Relaxed structures from a DFT study of Ir(CH2CHCH2)3 adsorbed on Ir(111) precovered with 3.7 CH3C per nm²

They can include metastable forms and reference structures, such as a clean host or a free molecule. Learned potentials proposed many of the starting structures, and made any amorphous part.

A slab (C21H33Ir151), relaxed in rev-vdW-DF2 with the first 100 atoms held:
205
Lattice="13.643 0 0 -6.8215 11.8152 0 0 0 32.5" pbc="T T F"
Ir 1.364 0.788 6
Ir 4.093 0.788 6
Ir 6.821 0.788 6
Ir 9.55 0.788 6
Ir 12.279 0.788 6
Ir 0 3.151 6
Ir 2.729 3.151 6
Ir 5.457 3.151 6
Ir 8.186 3.151 6
Ir 10.914 3.151 6
Ir -1.364 5.514 6
Ir 1.364 5.514 6
Ir 4.093 5.514 6
Ir 6.822 5.514 6
Ir 9.55 5.514 6
Ir -2.729 7.877 6
Ir 0 7.877 6
Ir 2.729 7.877 6
Ir 5.457 7.877 6
Ir 8.186 7.877 6
Ir -4.093 10.24 6
Ir -1.364 10.24 6
Ir 1.364 10.24 6
Ir 4.093 10.24 6
Ir 6.822 10.24 6
Ir 0 0 8.228
Ir 2.729 0 8.228
Ir 5.457 0 8.228
Ir 8.186 0 8.228
Ir 10.914 0 8.228
Ir -1.364 2.363 8.228
Ir 1.364 2.363 8.228
Ir 4.093 2.363 8.228
Ir 6.822 2.363 8.228
Ir 9.55 2.363 8.228
Ir -2.729 4.726 8.228
Ir 0 4.726 8.228
Ir 2.729 4.726 8.228
Ir 5.457 4.726 8.228
Ir 8.186 4.726 8.228
Ir -4.093 7.089 8.228
Ir -1.364 7.089 8.228
Ir 1.364 7.089 8.228
Ir 4.093 7.089 8.228
Ir 6.821 7.089 8.228
Ir -5.457 9.452 8.228
Ir -2.729 9.452 8.228
Ir 0 9.452 8.228
Ir 2.729 9.452 8.228
Ir 5.457 9.452 8.228
Ir 0 1.575 10.456
Ir 2.729 1.575 10.456
Ir 5.457 1.575 10.456
Ir 8.186 1.575 10.456
Ir 10.914 1.575 10.456
Ir -1.364 3.938 10.456
Ir 1.364 3.938 10.456
Ir 4.093 3.938 10.456
Ir 6.822 3.938 10.456
Ir 9.55 3.938 10.456
Ir -2.729 6.301 10.456
Ir 0 6.301 10.456
Ir 2.729 6.301 10.456
Ir 5.457 6.301 10.456
Ir 8.186 6.301 10.456
Ir -4.093 8.665 10.456
Ir -1.364 8.665 10.456
Ir 1.364 8.665 10.456
Ir 4.093 8.665 10.456
Ir 6.821 8.665 10.456
Ir -5.457 11.027 10.456
Ir -2.729 11.027 10.456
Ir 0 11.027 10.456
Ir 2.729 11.027 10.456
Ir 5.457 11.027 10.456
Ir 1.364 0.788 12.684
Ir 4.093 0.788 12.684
Ir 6.821 0.788 12.684
Ir 9.55 0.788 12.684
Ir 12.279 0.788 12.684
Ir 0 3.151 12.684
Ir 2.729 3.151 12.684
Ir 5.457 3.151 12.684
Ir 8.186 3.151 12.684
Ir 10.914 3.151 12.684
Ir -1.364 5.514 12.684
Ir 1.364 5.514 12.684
Ir 4.093 5.514 12.684
Ir 6.822 5.514 12.684
Ir 9.55 5.514 12.684
Ir -2.729 7.877 12.684
Ir 0 7.877 12.684
Ir 2.729 7.877 12.684
Ir 5.457 7.877 12.684
Ir 8.186 7.877 12.684
Ir -4.093 10.24 12.684
Ir -1.364 10.24 12.684
Ir 1.364 10.24 12.684
Ir 4.093 10.24 12.684
Ir 6.822 10.24 12.684
Ir 8.185 0.011 14.894
Ir 10.92 0 14.882
Ir 13.639 0.001 14.91
Ir -1.352 2.352 14.882
Ir 1.361 2.362 14.879
Ir 4.083 2.364 14.892
Ir 6.831 2.356 14.901
Ir 9.547 2.356 14.902
Ir -2.731 4.732 14.907
Ir -0.003 4.724 14.91
Ir 2.732 4.723 14.909
Ir 5.464 4.731 14.884
Ir 8.192 4.729 14.887
Ir -1.358 7.086 14.9
Ir 1.381 7.1 14.919
Ir 4.081 7.087 14.903
Ir 6.836 7.089 14.907
Ir 9.533 7.082 14.882
Ir -0.003 9.448 14.902
Ir 2.729 9.449 14.91
Ir -5.458 9.454 14.872
Ir -2.728 9.46 14.906
Ir 5.446 9.454 14.921
Ir -4.092 11.811 14.903
Ir -1.37 11.813 14.876
Ir -0.006 1.577 17.143
Ir 8.188 1.573 17.056
Ir 4.145 3.944 17.071
Ir 2.715 6.275 17.146
Ir 5.449 6.312 17.066
Ir 8.199 6.296 17.148
Ir 4.118 8.635 17.088
Ir -1.368 8.672 17.075
Ir -5.451 11.021 17.141
Ir 2.693 11.027 17.143
Ir 2.741 1.562 17.152
Ir 5.446 1.625 17.165
Ir 10.929 1.635 17.16
Ir -1.398 3.95 17.19
Ir 6.774 3.92 17.171
Ir 9.562 3.896 17.175
Ir 1.388 3.958 17.165
Ir -2.714 6.337 17.186
Ir 0.002 6.276 17.165
Ir -4.032 8.622 17.158
Ir 6.794 8.64 17.175
Ir 1.346 8.682 17.172
Ir -2.724 11.034 17.151
Ir 0.05 11.007 17.155
Ir 5.468 11.027 17.165
C 5.493 0.006 18.396
C 10.897 0.008 18.395
C 1.375 2.367 18.405
C 8.178 4.701 18.406
C -5.424 9.43 18.392
C -1.369 5.533 18.467
H 3.722 8.412 19.208
C 2.751 6.43 19.341
C 1.552 8.643 19.313
H 3.646 5.832 19.582
C 2.794 7.888 19.605
H 1.592 9.689 19.648
H 1.828 5.941 19.674
H 0.649 8.155 19.709
C 10.882 0.006 19.89
C 1.377 2.346 19.898
C 8.176 4.701 19.9
C -5.347 9.475 19.883
C -1.318 11.812 19.89
C -1.371 5.532 19.959
H 5.796 7.05 20.045
H -4.404 9.954 20.194
H 4.606 0.504 20.283
H 6.396 0.52 20.271
H 11.795 0.485 20.284
H 10.006 0.561 20.266
H 1.422 1.307 20.267
H 0.459 2.814 20.291
H 2.252 2.894 20.289
H 8.242 3.669 20.284
H -2.23 4.96 20.347
H -0.449 5.065 20.349
H 7.248 5.157 20.283
H 9.032 5.279 20.287
H -1.437 6.563 20.347
H 8.261 8.458 20.308
H 7.455 10.06 20.294
H -1.307 10.774 20.266
H 4.01 10.787 20.277
C 5.488 7.61 20.936
H 5.695 8.684 20.879
H 0.717 6.904 21.557
Ir 3.454 7.398 21.616
H 1.38 9.301 21.97
C 5.45 6.974 22.218
C 1.456 7.159 22.317
H 5.705 5.92 22.358
H 2.171 5.122 22.612
C 1.841 8.507 22.561
C 2.291 6.162 22.93
C 4.82 7.742 23.25
H 4.995 8.822 23.297
H 2.198 8.806 23.55
H 2.597 6.284 23.972
H 4.631 7.27 24.217

A slab (C21H33Ir151), relaxed in rev-vdW-DF2 with the first 100 atoms held:
205
Lattice="13.643 0 0 -6.8215 11.8152 0 0 0 32.5" pbc="T T F"
Ir 1.364 0.788 6
Ir 4.093 0.788 6
Ir 6.821 0.788 6
Ir 9.55 0.788 6
Ir 12.279 0.788 6
Ir 0 3.151 6
Ir 2.729 3.151 6
Ir 5.457 3.151 6
Ir 8.186 3.151 6
Ir 10.914 3.151 6
Ir -1.364 5.514 6
Ir 1.364 5.514 6
Ir 4.093 5.514 6
Ir 6.822 5.514 6
Ir 9.55 5.514 6
Ir -2.729 7.877 6
Ir 0 7.877 6
Ir 2.729 7.877 6
Ir 5.457 7.877 6
Ir 8.186 7.877 6
Ir -4.093 10.24 6
Ir -1.364 10.24 6
Ir 1.364 10.24 6
Ir 4.093 10.24 6
Ir 6.822 10.24 6
Ir 0 0 8.228
Ir 2.729 0 8.228
Ir 5.457 0 8.228
Ir 8.186 0 8.228
Ir 10.914 0 8.228
Ir -1.364 2.363 8.228
Ir 1.364 2.363 8.228
Ir 4.093 2.363 8.228
Ir 6.822 2.363 8.228
Ir 9.55 2.363 8.228
Ir -2.729 4.726 8.228
Ir 0 4.726 8.228
Ir 2.729 4.726 8.228
Ir 5.457 4.726 8.228
Ir 8.186 4.726 8.228
Ir -4.093 7.089 8.228
Ir -1.364 7.089 8.228
Ir 1.364 7.089 8.228
Ir 4.093 7.089 8.228
Ir 6.821 7.089 8.228
Ir -5.457 9.452 8.228
Ir -2.729 9.452 8.228
Ir 0 9.452 8.228
Ir 2.729 9.452 8.228
Ir 5.457 9.452 8.228
Ir 0 1.575 10.456
Ir 2.729 1.575 10.456
Ir 5.457 1.575 10.456
Ir 8.186 1.575 10.456
Ir 10.914 1.575 10.456
Ir -1.364 3.938 10.456
Ir 1.364 3.938 10.456
Ir 4.093 3.938 10.456
Ir 6.822 3.938 10.456
Ir 9.55 3.938 10.456
Ir -2.729 6.301 10.456
Ir 0 6.301 10.456
Ir 2.729 6.301 10.456
Ir 5.457 6.301 10.456
Ir 8.186 6.301 10.456
Ir -4.093 8.665 10.456
Ir -1.364 8.665 10.456
Ir 1.364 8.665 10.456
Ir 4.093 8.665 10.456
Ir 6.821 8.665 10.456
Ir -5.457 11.027 10.456
Ir -2.729 11.027 10.456
Ir 0 11.027 10.456
Ir 2.729 11.027 10.456
Ir 5.457 11.027 10.456
Ir 1.364 0.788 12.684
Ir 4.093 0.788 12.684
Ir 6.821 0.788 12.684
Ir 9.55 0.788 12.684
Ir 12.279 0.788 12.684
Ir 0 3.151 12.684
Ir 2.729 3.151 12.684
Ir 5.457 3.151 12.684
Ir 8.186 3.151 12.684
Ir 10.914 3.151 12.684
Ir -1.364 5.514 12.684
Ir 1.364 5.514 12.684
Ir 4.093 5.514 12.684
Ir 6.822 5.514 12.684
Ir 9.55 5.514 12.684
Ir -2.729 7.877 12.684
Ir 0 7.877 12.684
Ir 2.729 7.877 12.684
Ir 5.457 7.877 12.684
Ir 8.186 7.877 12.684
Ir -4.093 10.24 12.684
Ir -1.364 10.24 12.684
Ir 1.364 10.24 12.684
Ir 4.093 10.24 12.684
Ir 6.822 10.24 12.684
Ir -0.004 0.008 14.908
Ir 8.185 0.002 14.865
Ir 10.915 0.004 14.883
Ir 1.368 2.361 14.905
Ir 4.099 2.362 14.876
Ir 6.817 2.368 14.912
Ir 9.554 2.361 14.926
Ir 12.261 2.357 14.88
Ir -2.723 4.725 14.877
Ir -0.006 4.732 14.9
Ir 2.726 4.719 14.911
Ir 5.451 4.714 14.873
Ir 8.193 4.724 14.916
Ir -4.083 7.084 14.9
Ir -1.37 7.084 14.9
Ir 1.375 7.102 14.927
Ir 4.086 7.077 14.9
Ir 6.824 7.091 14.894
Ir 2.725 9.449 14.912
Ir 5.435 9.444 14.92
Ir -5.454 9.453 14.872
Ir -2.73 9.454 14.88
Ir -0.004 9.463 14.909
Ir -4.091 11.81 14.918
Ir -1.368 11.805 14.894
Ir 1.328 3.992 17.079
Ir 4.114 3.954 17.14
Ir 0.009 6.318 17.071
Ir 5.484 6.265 17.057
Ir 8.159 6.373 17.083
Ir 4.11 8.626 17.094
Ir 6.847 8.692 17.072
Ir 2.689 11.039 17.127
Ir 0.04 11.085 17.065
Ir 5.443 1.537 17.172
Ir 0.031 1.614 17.18
Ir 2.721 1.563 17.249
Ir 8.154 1.593 17.191
Ir 10.957 1.557 17.151
Ir -1.324 3.9 17.162
Ir 6.856 3.983 17.188
Ir -2.729 6.287 17.151
Ir 2.75 6.269 17.153
Ir -4.13 8.643 17.157
Ir -1.327 8.62 17.157
Ir 1.355 8.692 17.169
Ir -5.485 11.041 17.185
Ir -2.692 11.004 17.158
Ir 5.468 10.975 17.177
Ir 9.546 3.924 17.252
C 4.138 2.41 18.45
C -2.654 4.737 18.446
C -2.714 9.412 18.398
C 4.084 11.774 18.403
C 1.31 0.769 18.499
C 8.137 3.133 18.504
H 3.826 8.471 19.117
C 2.835 6.475 19.324
C 1.633 8.679 19.294
C 2.895 7.942 19.545
H 3.726 5.879 19.586
H 1.66 9.725 19.628
H 1.91 6.016 19.697
H 0.756 8.168 19.72
C 4.196 2.505 19.937
C -2.542 4.797 19.933
H 5.986 7.017 19.89
C -2.709 9.385 19.892
C 4.029 11.756 19.897
C 1.232 0.708 19.986
C 8.078 3.081 19.993
H 9.915 0.408 20.25
H 5.064 3.109 20.248
H -1.625 5.336 20.222
H 0.361 0.108 20.297
H 11.701 0.499 20.324
H 7.221 2.472 20.322
H 3.284 2.989 20.327
H -2.699 8.343 20.255
H -3.611 9.88 20.29
H -1.817 9.905 20.282
H 4.06 10.72 20.28
H 2.138 0.24 20.407
H 4.284 1.503 20.392
H 1.13 1.72 20.415
H 8.996 2.628 20.403
H 11.147 3.781 20.361
H 7.974 4.096 20.416
H 10.233 5.324 20.366
H 5.943 8.732 20.549
C 5.719 7.673 20.728
Ir 3.708 7.536 21.521
H 0.988 6.96 21.656
H 1.593 9.396 21.905
C 5.727 7.159 22.064
H 5.986 6.121 22.288
C 1.763 7.28 22.356
C 2.114 8.649 22.506
H 2.567 5.286 22.715
C 2.67 6.345 22.968
C 5.141 8.021 23.046
H 5.32 9.1 22.989
H 2.524 9.011 23.452
H 3.03 6.535 23.984
H 4.992 7.64 24.06

A slab (C21H33Ir151), relaxed in rev-vdW-DF2 with the first 100 atoms held:
205
Lattice="13.643 0 0 -6.8215 11.8152 0 0 0 32.5" pbc="T T F"
Ir 1.364 0.788 6
Ir 4.093 0.788 6
Ir 6.821 0.788 6
Ir 9.55 0.788 6
Ir 12.279 0.788 6
Ir 0 3.151 6
Ir 2.729 3.151 6
Ir 5.457 3.151 6
Ir 8.186 3.151 6
Ir 10.914 3.151 6
Ir -1.364 5.514 6
Ir 1.364 5.514 6
Ir 4.093 5.514 6
Ir 6.822 5.514 6
Ir 9.55 5.514 6
Ir -2.729 7.877 6
Ir 0 7.877 6
Ir 2.729 7.877 6
Ir 5.457 7.877 6
Ir 8.186 7.877 6
Ir -4.093 10.24 6
Ir -1.364 10.24 6
Ir 1.364 10.24 6
Ir 4.093 10.24 6
Ir 6.822 10.24 6
Ir 0 0 8.228
Ir 2.729 0 8.228
Ir 5.457 0 8.228
Ir 8.186 0 8.228
Ir 10.914 0 8.228
Ir -1.364 2.363 8.228
Ir 1.364 2.363 8.228
Ir 4.093 2.363 8.228
Ir 6.822 2.363 8.228
Ir 9.55 2.363 8.228
Ir -2.729 4.726 8.228
Ir 0 4.726 8.228
Ir 2.729 4.726 8.228
Ir 5.457 4.726 8.228
Ir 8.186 4.726 8.228
Ir -4.093 7.089 8.228
Ir -1.364 7.089 8.228
Ir 1.364 7.089 8.228
Ir 4.093 7.089 8.228
Ir 6.821 7.089 8.228
Ir -5.457 9.452 8.228
Ir -2.729 9.452 8.228
Ir 0 9.452 8.228
Ir 2.729 9.452 8.228
Ir 5.457 9.452 8.228
Ir 0 1.575 10.456
Ir 2.729 1.575 10.456
Ir 5.457 1.575 10.456
Ir 8.186 1.575 10.456
Ir 10.914 1.575 10.456
Ir -1.364 3.938 10.456
Ir 1.364 3.938 10.456
Ir 4.093 3.938 10.456
Ir 6.822 3.938 10.456
Ir 9.55 3.938 10.456
Ir -2.729 6.301 10.456
Ir 0 6.301 10.456
Ir 2.729 6.301 10.456
Ir 5.457 6.301 10.456
Ir 8.186 6.301 10.456
Ir -4.093 8.665 10.456
Ir -1.364 8.665 10.456
Ir 1.364 8.665 10.456
Ir 4.093 8.665 10.456
Ir 6.821 8.665 10.456
Ir -5.457 11.027 10.456
Ir -2.729 11.027 10.456
Ir 0 11.027 10.456
Ir 2.729 11.027 10.456
Ir 5.457 11.027 10.456
Ir 1.364 0.788 12.684
Ir 4.093 0.788 12.684
Ir 6.821 0.788 12.684
Ir 9.55 0.788 12.684
Ir 12.279 0.788 12.684
Ir 0 3.151 12.684
Ir 2.729 3.151 12.684
Ir 5.457 3.151 12.684
Ir 8.186 3.151 12.684
Ir 10.914 3.151 12.684
Ir -1.364 5.514 12.684
Ir 1.364 5.514 12.684
Ir 4.093 5.514 12.684
Ir 6.822 5.514 12.684
Ir 9.55 5.514 12.684
Ir -2.729 7.877 12.684
Ir 0 7.877 12.684
Ir 2.729 7.877 12.684
Ir 5.457 7.877 12.684
Ir 8.186 7.877 12.684
Ir -4.093 10.24 12.684
Ir -1.364 10.24 12.684
Ir 1.364 10.24 12.684
Ir 4.093 10.24 12.684
Ir 6.822 10.24 12.684
Ir 0 -0.001 14.906
Ir 2.729 -0.001 14.902
Ir 8.181 0.017 14.898
Ir 10.917 0 14.878
Ir -1.363 2.361 14.904
Ir 1.365 2.362 14.875
Ir 4.089 2.366 14.92
Ir 6.816 2.361 14.907
Ir 9.559 2.36 14.899
Ir -2.727 4.723 14.881
Ir -0.003 4.726 14.903
Ir 2.725 4.724 14.894
Ir 5.456 4.718 14.902
Ir 8.2 4.738 14.881
Ir -1.357 7.082 14.889
Ir 1.377 7.097 14.931
Ir 4.083 7.08 14.903
Ir 6.832 7.094 14.898
Ir 9.538 7.082 14.904
Ir 2.725 9.449 14.906
Ir -5.457 9.458 14.874
Ir -2.726 9.468 14.905
Ir -0.005 9.456 14.911
Ir 5.446 9.456 14.912
Ir -1.369 11.812 14.875
Ir -0.016 1.574 17.147
Ir 8.218 1.59 17.075
Ir 1.357 3.978 17.147
Ir 0.009 6.299 17.068
Ir 2.737 6.267 17.142
Ir 5.478 6.342 17.077
Ir 8.151 6.271 17.064
Ir -1.38 8.613 17.076
Ir 4.111 8.633 17.081
Ir -5.453 11.022 17.144
Ir -2.717 11.045 17.148
Ir 2.68 11.015 17.148
Ir 2.708 1.556 17.163
Ir 10.919 1.58 17.154
Ir -1.368 3.933 17.16
Ir 4.134 3.95 17.177
Ir 6.839 3.94 17.193
Ir 9.495 3.911 17.155
Ir -2.737 6.352 17.166
Ir -4.044 8.638 17.166
Ir 6.788 8.647 17.176
Ir 1.352 8.686 17.181
Ir 0.033 11.017 17.151
Ir 5.465 11.022 17.168
Ir 5.456 1.595 17.257
C 1.35 2.385 18.405
C 10.882 4.738 18.391
C -5.438 9.432 18.402
C 4.065 11.795 18.407
C 5.473 3.215 18.504
C -1.333 11.745 18.451
C 2.719 6.392 19.346
H 3.671 8.373 19.294
C 1.507 8.61 19.324
H 3.617 5.803 19.593
H 1.793 5.875 19.621
C 2.737 7.844 19.633
H 0.589 8.123 19.682
H 1.547 9.648 19.681
C 1.327 2.404 19.898
C 10.867 4.728 19.885
C -5.407 9.466 19.894
C -1.327 11.618 19.937
C 4.051 11.794 19.901
C 5.489 3.308 19.992
H 5.748 7.062 20.243
H -4.486 9.966 20.241
H -1.33 10.553 20.227
H 9.996 0.536 20.275
H 11.786 0.456 20.294
H 1.356 1.375 20.297
H 0.408 2.897 20.261
H 2.199 2.958 20.289
H 10.862 3.691 20.26
H 5.486 4.365 20.308
H -1.884 5.245 20.28
H 9.968 5.244 20.263
H 8.215 8.445 20.308
H 7.366 10.023 20.283
H 3.998 10.761 20.289
H 4.601 0.283 20.371
H 6.393 0.279 20.365
H 4.605 2.812 20.428
H 6.395 2.832 20.403
C 5.355 7.561 21.136
H 5.536 8.642 21.162
H 0.569 6.673 21.374
Ir 3.281 7.244 21.655
H 1.115 9.053 21.995
C 1.248 6.896 22.199
H 2.005 4.864 22.399
C 5.242 6.847 22.373
H 5.525 5.796 22.471
C 1.566 8.235 22.56
C 2.072 5.881 22.796
C 4.512 7.532 23.397
H 4.649 8.611 23.523
H 1.846 8.475 23.589
H 2.309 5.938 23.862
H 4.269 6.996 24.319

A slab (C21H33Ir151), relaxed in rev-vdW-DF2 with the first 100 atoms held:
205
Lattice="13.643 0 0 -6.8215 11.8152 0 0 0 32.5" pbc="T T F"
Ir 1.364 0.788 6
Ir 4.093 0.788 6
Ir 6.821 0.788 6
Ir 9.55 0.788 6
Ir 12.279 0.788 6
Ir 0 3.151 6
Ir 2.729 3.151 6
Ir 5.457 3.151 6
Ir 8.186 3.151 6
Ir 10.914 3.151 6
Ir -1.364 5.514 6
Ir 1.364 5.514 6
Ir 4.093 5.514 6
Ir 6.822 5.514 6
Ir 9.55 5.514 6
Ir -2.729 7.877 6
Ir 0 7.877 6
Ir 2.729 7.877 6
Ir 5.457 7.877 6
Ir 8.186 7.877 6
Ir -4.093 10.24 6
Ir -1.364 10.24 6
Ir 1.364 10.24 6
Ir 4.093 10.24 6
Ir 6.822 10.24 6
Ir 0 0 8.228
Ir 2.729 0 8.228
Ir 5.457 0 8.228
Ir 8.186 0 8.228
Ir 10.914 0 8.228
Ir -1.364 2.363 8.228
Ir 1.364 2.363 8.228
Ir 4.093 2.363 8.228
Ir 6.822 2.363 8.228
Ir 9.55 2.363 8.228
Ir -2.729 4.726 8.228
Ir 0 4.726 8.228
Ir 2.729 4.726 8.228
Ir 5.457 4.726 8.228
Ir 8.186 4.726 8.228
Ir -4.093 7.089 8.228
Ir -1.364 7.089 8.228
Ir 1.364 7.089 8.228
Ir 4.093 7.089 8.228
Ir 6.821 7.089 8.228
Ir -5.457 9.452 8.228
Ir -2.729 9.452 8.228
Ir 0 9.452 8.228
Ir 2.729 9.452 8.228
Ir 5.457 9.452 8.228
Ir 0 1.575 10.456
Ir 2.729 1.575 10.456
Ir 5.457 1.575 10.456
Ir 8.186 1.575 10.456
Ir 10.914 1.575 10.456
Ir -1.364 3.938 10.456
Ir 1.364 3.938 10.456
Ir 4.093 3.938 10.456
Ir 6.822 3.938 10.456
Ir 9.55 3.938 10.456
Ir -2.729 6.301 10.456
Ir 0 6.301 10.456
Ir 2.729 6.301 10.456
Ir 5.457 6.301 10.456
Ir 8.186 6.301 10.456
Ir -4.093 8.665 10.456
Ir -1.364 8.665 10.456
Ir 1.364 8.665 10.456
Ir 4.093 8.665 10.456
Ir 6.821 8.665 10.456
Ir -5.457 11.027 10.456
Ir -2.729 11.027 10.456
Ir 0 11.027 10.456
Ir 2.729 11.027 10.456
Ir 5.457 11.027 10.456
Ir 1.364 0.788 12.684
Ir 4.093 0.788 12.684
Ir 6.821 0.788 12.684
Ir 9.55 0.788 12.684
Ir 12.279 0.788 12.684
Ir 0 3.151 12.684
Ir 2.729 3.151 12.684
Ir 5.457 3.151 12.684
Ir 8.186 3.151 12.684
Ir 10.914 3.151 12.684
Ir -1.364 5.514 12.684
Ir 1.364 5.514 12.684
Ir 4.093 5.514 12.684
Ir 6.822 5.514 12.684
Ir 9.55 5.514 12.684
Ir -2.729 7.877 12.684
Ir 0 7.877 12.684
Ir 2.729 7.877 12.684
Ir 5.457 7.877 12.684
Ir 8.186 7.877 12.684
Ir -4.093 10.24 12.684
Ir -1.364 10.24 12.684
Ir 1.364 10.24 12.684
Ir 4.093 10.24 12.684
Ir 6.822 10.24 12.684
Ir 0.003 0.009 14.895
Ir 2.732 0.003 14.924
Ir 5.455 -0.001 14.919
Ir 8.177 0.01 14.888
Ir 10.915 0.003 14.872
Ir -1.361 2.357 14.912
Ir 1.358 2.366 14.875
Ir 4.092 2.358 14.917
Ir 6.829 2.365 14.876
Ir 9.552 2.361 14.91
Ir -2.725 4.722 14.878
Ir -0.001 4.729 14.906
Ir 2.73 4.718 14.903
Ir 5.457 4.711 14.886
Ir 8.196 4.721 14.908
Ir -4.081 7.087 14.905
Ir -1.363 7.087 14.903
Ir 1.373 7.098 14.923
Ir 4.083 7.083 14.902
Ir 6.826 7.091 14.884
Ir -2.727 9.447 14.878
Ir 2.728 9.448 14.913
Ir 5.433 9.448 14.921
Ir -5.449 9.462 14.887
Ir -0.005 9.461 14.898
Ir 0.012 1.578 17.146
Ir 4.112 3.993 17.065
Ir 0.01 6.311 17.075
Ir 2.736 6.275 17.147
Ir 5.486 6.285 17.061
Ir 8.153 6.327 17.08
Ir 4.111 8.63 17.092
Ir 6.834 8.665 17.078
Ir -5.517 10.987 17.073
Ir 0.063 11.005 17.067
Ir 2.694 11.031 17.141
Ir 8.177 1.584 17.151
Ir 10.916 1.573 17.154
Ir -1.353 3.931 17.161
Ir 9.552 3.936 17.15
Ir 1.358 3.965 17.151
Ir 6.827 3.979 17.165
Ir -2.732 6.313 17.157
Ir -4.118 8.645 17.159
Ir -1.343 8.642 17.157
Ir 1.353 8.685 17.18
Ir 5.505 11 17.181
Ir 2.748 1.569 17.266
Ir 5.44 1.571 17.274
Ir -2.728 11.042 17.269
C -2.727 4.73 18.416
C -2.723 9.364 18.447
C 4.094 11.78 18.4
C 1.308 2.417 18.454
C 6.886 2.42 18.459
C 4.091 0.786 18.584
H 3.785 8.428 19.175
C 2.799 6.439 19.325
C 1.604 8.649 19.312
H 3.69 5.835 19.567
C 2.855 7.899 19.579
H 1.872 5.963 19.668
H 0.714 8.147 19.721
H 1.641 9.693 19.653
C 1.165 2.512 19.936
C 7.03 2.5 19.942
C 10.91 4.727 19.909
C -2.715 9.192 19.929
C 4.068 11.776 19.895
H 5.923 7.02 19.966
C 4.09 0.784 20.07
H 0.234 3.046 20.189
H 7.958 3.038 20.199
H -2.721 8.12 20.182
H 11.795 0.449 20.296
H 10.004 0.505 20.264
H 10.912 3.691 20.291
H -1.839 5.246 20.299
H 10.012 5.242 20.291
H 4.029 10.742 20.284
H 1.126 1.509 20.393
H 7.077 1.491 20.387
H 6.181 3.043 20.39
H 2.014 3.065 20.377
H -3.606 9.658 20.383
H -1.812 9.65 20.371
H 3.198 0.266 20.459
H 4.983 0.27 20.46
H 4.088 1.815 20.462
C 5.622 7.601 20.845
H 5.836 8.674 20.766
H 0.86 6.816 21.556
Ir 3.587 7.383 21.56
H 1.466 9.225 21.983
C 5.594 6.98 22.134
H 5.857 5.93 22.282
C 1.611 7.083 22.303
H 2.382 5.061 22.559
C 1.963 8.438 22.554
C 2.486 6.101 22.885
C 4.968 7.755 23.164
H 5.139 8.836 23.2
H 2.336 8.737 23.536
H 2.813 6.22 23.922
H 4.791 7.292 24.139
